Relaxed surfaces of Mg3Hf5O13 (P-1)

Miller indices refer to the conventional cell with roughly a = 7.7 Å, b = 5.3 Å, c = 12.4 Å, alpha = 77.7°, beta = 89.8°, gamma = 90.0°. A slab's termination, or an adsorbate's site, needn't be the most stable one. Unless it was free, the lattice is the bulk crystal's, which may come from another functional.

A (001) slab (10 Hf, 6 Mg and 26 O atoms), relaxed in r2SCAN:
42
Lattice="5.3031 0 0 0.0109 7.7232 0 0 0 26.963" pbc="T T F"
O 1.108 5.794 7.557
O 3.431 6.998 8.345
O 1.98 3.007 8.412
Hf 2.522 4.901 8.61
Mg 2.574 1.075 8.938
Hf 5.228 6.508 8.926
Mg 0.168 2.749 9.247
O 4.501 4.532 9.239
O 0.658 0.675 9.34
O 1.606 5.568 10.26
O 3.752 1.807 10.397
O 4.472 6.69 11.059
O 0.893 2.793 11.172
Hf 5.291 0.805 11.386
Mg 5.302 4.654 11.367
O 1.889 0.366 11.982
O 3.47 4.266 12.036
Hf 2.639 6.144 12.121
Hf 2.661 2.454 12.161
O 0.949 5.43 12.973
O 4.387 1.509 13.058
O 3.619 6.477 13.905
O 1.755 2.555 13.99
Hf 0.065 1.842 14.842
Hf 0.043 5.532 14.802
O 4.537 3.72 14.927
O 0.814 7.62 14.981
Mg 2.705 3.332 15.596
Hf 2.716 7.181 15.577
O 1.81 5.193 15.791
O 3.534 1.296 15.904
O 4.255 6.179 16.566
O 1.097 2.418 16.703
O 2.046 7.311 17.623
O 3.506 3.454 17.724
Mg 2.535 5.237 17.716
Hf 2.779 1.478 18.037
Mg 0.129 6.911 18.025
Hf 0.182 3.085 18.353
O 4.576 0.988 18.618
O 0.723 4.978 18.551
O 1.596 2.192 19.406

A (001) slab (10 Hf, 6 Mg and 26 O atoms), relaxed in r2SCAN with the first 19 atoms held:
42
Lattice="5.3031 0 0 0.0109 7.7232 0 0 0 26.8836" pbc="T T F"
O 4.367 2.319 11.108
Hf 2.686 1.574 11.947
Hf 2.663 5.288 11.942
O 3.443 7.36 12.039
O 1.865 3.464 12.066
Mg 0.005 3.139 12.705
Hf 0.014 6.886 12.698
O 0.849 1.014 13.027
O 4.414 4.955 12.963
O 1.594 5.951 13.706
O 3.702 2.112 13.827
O 0.77 3.211 14.717
O 4.573 7.11 14.706
Hf 0.011 1.226 15.047
Mg 5.308 5.099 15
Hf 2.637 2.853 15.413
Mg 2.646 6.67 15.363
O 1.843 0.86 15.763
O 3.43 4.668 15.787
O 0.895 1.579 7.598
O 3.338 2.595 8.31
O 1.674 6.438 8.262
Hf 2.365 0.656 8.441
Mg 2.418 4.346 8.626
O 4.331 0.09 8.952
O 0.513 4.107 8.952
Hf 5.094 2.218 9.135
Hf 5.276 6.048 9.341
O 3.508 5.186 10.066
O 1.633 1.209 10.188
O 0.928 6.197 11.052
O 4.215 1.893 16.591
O 1.099 5.862 16.622
O 1.968 2.997 17.462
O 3.535 6.856 17.617
Mg 2.531 0.895 17.654
Hf 2.767 4.886 17.881
Mg 0.121 2.612 18.079
Hf 0.188 6.458 18.273
O 0.714 0.656 18.487
O 4.555 4.388 18.524
O 1.606 5.548 19.303

A (10-2) slab (30 Hf, 18 Mg and 78 O atoms), relaxed in r2SCAN:
126
Lattice="5.3031 0 0 2.5884 19.7708 0 0 0 29.1329" pbc="T T F"
Hf 2.815 7.993 8.006
Mg 2.638 16.688 8.236
O 3.82 9.756 8.503
O 1.971 6.289 8.585
O 4.174 13.793 8.639
O 4.604 1.62 8.651
O 1.346 9.034 8.74
O 1.779 12.221 8.704
O 7.027 15.118 8.653
O 4.468 16.823 8.704
O 6.938 18.252 8.66
O 4.463 19.688 8.696
O 1.76 3.295 8.771
O 4.474 4.577 8.83
O 4.415 7.41 8.824
Mg 2.713 1.626 9.084
Mg 5.534 6.089 9.494
Hf 5.235 15.102 9.524
Hf 2.661 19.729 9.46
Hf 2.377 10.691 9.604
Hf 5.385 3.054 9.846
Hf 2.773 4.757 9.784
Hf 2.607 13.661 9.841
Hf 5.272 18.189 9.984
Hf 5.051 8.979 10.145
O 1.045 1.468 10.837
O 3.481 2.991 10.815
O 3.704 0.095 10.908
O 0.877 4.747 10.927
O 3.417 18.397 10.941
O 6.098 10.51 10.964
O 3.329 11.937 10.951
O 6.11 13.854 10.981
O 3.657 15.142 10.998
O 6.045 16.65 11.009
O 5.968 7.433 11.111
O 3.311 9.173 11.116
O 3.591 6.007 11.198
Mg 5.218 12.205 11.75
Mg 2.617 16.661 11.784
Mg 2.522 7.563 12.003
Hf 2.723 1.586 12.211
Hf 5.212 5.883 12.437
Mg 5.257 15.265 12.436
Mg 2.619 10.553 12.54
Mg 2.614 19.612 12.464
O 1.859 0.044 13.229
O 4.427 1.461 13.279
O 4.456 13.466 13.34
O 7.154 15.308 13.346
O 1.691 2.92 13.392
O 4.466 10.68 13.442
O 6.841 12.105 13.361
O 4.211 16.831 13.446
O 7.007 18.099 13.447
O 4.452 4.365 13.5
O 1.75 6.124 13.48
O 4.22 7.456 13.493
O 1.806 8.856 13.506
Hf 2.62 13.615 14.095
Hf 5.262 9.045 14.315
Hf 2.593 4.429 14.403
Hf 5.246 18.447 14.434
Hf 5.266 2.685 14.699
Hf 2.616 16.703 14.73
Hf 5.251 12.087 14.818
Hf 2.59 7.517 15.038
O 3.403 12.275 15.627
O 6.293 13.676 15.64
O 6.06 16.767 15.632
O 3.505 3.033 15.686
O 0.999 4.301 15.686
O 6.046 10.451 15.691
O 3.459 15.008 15.653
O 3.518 18.212 15.74
O 3.359 5.824 15.787
O 6.057 7.666 15.793
O 3.671 9.027 15.772
O 0.762 1.317 15.904
O 6.086 19.671 15.854
Mg 2.591 10.579 16.593
Mg 2.595 1.52 16.669
Mg 5.256 5.867 16.697
Hf 5.301 15.249 16.696
Hf 7.79 19.546 16.922
Mg 2.688 13.569 17.13
Mg 2.593 4.471 17.349
Mg 5.295 8.927 17.383
O 6.922 15.125 17.935
O 1.899 11.959 18.017
O 4.545 13.699 18.022
O 4.467 4.482 18.124
O 1.552 5.99 18.135
O 4.22 1.266 18.225
O 1.792 2.735 18.191
O 4.403 7.278 18.152
O 1.881 9.195 18.182
O 4.415 10.622 18.169
O 4.332 16.385 18.206
O 7.032 18.141 18.318
O 4.164 19.664 18.296
Hf 5.462 12.153 18.988
Hf 5.24 2.943 19.149
Hf 2.602 7.471 19.291
Hf 2.437 16.375 19.349
Hf 5.127 18.078 19.287
Hf 2.832 10.441 19.529
Hf 5.277 6.03 19.609
Mg 4.979 15.043 19.639
Hf 2.548 1.403 19.673
Mg 7.799 19.506 20.048
O 6.098 13.722 20.309
O 6.038 16.555 20.303
O 0.747 1.444 20.437
O 0.742 4.309 20.429
O 3.43 8.911 20.429
O 3.864 12.098 20.393
O 3.45 17.837 20.362
O 3.574 2.88 20.473
O 3.486 6.014 20.48
O 1.035 7.339 20.494
O 3.239 14.843 20.548
O 5.909 19.512 20.482
O 6.693 11.376 20.63
Mg 2.572 4.444 20.897
Hf 2.395 13.139 21.127

A (10-1) slab (20 Hf, 12 Mg and 52 O atoms), relaxed in r2SCAN with the first 32 atoms held:
84
Lattice="5.3031 0 0 2.5993 14.4182 0 0 0 28.2202" pbc="T T F"
O 6.048 8.28 11.927
O 1.843 0.225 12.077
Mg 2.605 11.628 12.19
O 3.547 6.848 12.35
Hf 5.306 3.716 12.362
O 6.823 13.367 12.513
Mg 2.605 8.632 12.552
O 6.222 5.488 12.71
Hf 5.314 0.619 12.779
O 4.483 12.044 12.985
O 3.433 4.003 13.122
Hf 5.227 7.134 13.434
O 7.143 10.347 13.606
O 0.849 2.417 13.721
Hf 5.236 13.831 13.93
O 4.211 8.997 14.028
O 3.702 1.143 14.192
Hf 5.277 10.728 14.29
O 1.761 7.723 14.499
O 3.369 14.212 14.614
Hf 2.686 3.006 14.786
O 4.481 6.137 15.098
O 6.029 12.514 15.235
Hf 2.6 9.522 15.442
O 1.691 4.653 15.51
Mg 5.308 1.509 15.668
O 3.69 11.192 15.707
O 4.367 3.292 15.87
Hf 2.607 6.424 15.858
Mg 2.605 12.931 16.03
O 6.07 9.916 16.143
O 1.865 1.861 16.293
O 3.575 5.735 7.833
O 2.369 12.044 7.942
O 0.763 4.026 8.299
O 3.982 9.372 8.562
Hf 3.036 7.485 8.682
Hf 2.614 4.164 8.778
O 3.423 2.431 8.857
O 6.795 8.836 8.989
Hf 2.509 13.672 9.083
O 0.913 0.919 9.227
Mg 5.305 5.594 9.214
Hf 2.559 10.639 9.288
Mg 5.269 2.591 9.492
O 1.917 6.093 9.824
O 6.075 13.943 9.807
O 4.515 7.247 9.875
Mg 2.602 1.227 10.255
Hf 5.225 9.16 10.329
O 3.335 12.387 10.376
O 4.217 4.521 10.538
O 6.209 10.971 10.571
O 1.555 3.579 10.879
Mg 5.23 12.724 11.1
O 3.447 9.832 11.163
O 4.639 1.965 11.466
Hf 2.637 5.279 11.588
Hf 5.276 4.861 16.632
O 3.274 8.176 16.754
O 4.466 0.308 17.057
Mg 5.282 11.835 17.121
O 6.359 6.561 17.342
O 4.303 13.587 17.649
O 3.696 5.619 17.682
O 7.178 12.172 17.844
Hf 2.688 0.981 17.891
Mg 5.311 8.914 17.966
O 3.399 2.894 18.345
O 5.997 4.048 18.396
O 4.438 10.616 18.413
Mg 2.645 7.55 18.728
Hf 2.651 13.92 18.932
Mg 2.608 4.546 19.006
O 1.698 9.222 18.993
Hf 2.701 10.887 19.138
O 1.119 1.305 19.231
Hf 5.3 5.976 19.442
O 4.49 7.709 19.363
Hf 4.877 2.656 19.538
O 3.932 0.768 19.658
O 1.847 6.114 19.921
O 2.841 12.514 20.278
O 4.338 4.406 20.387
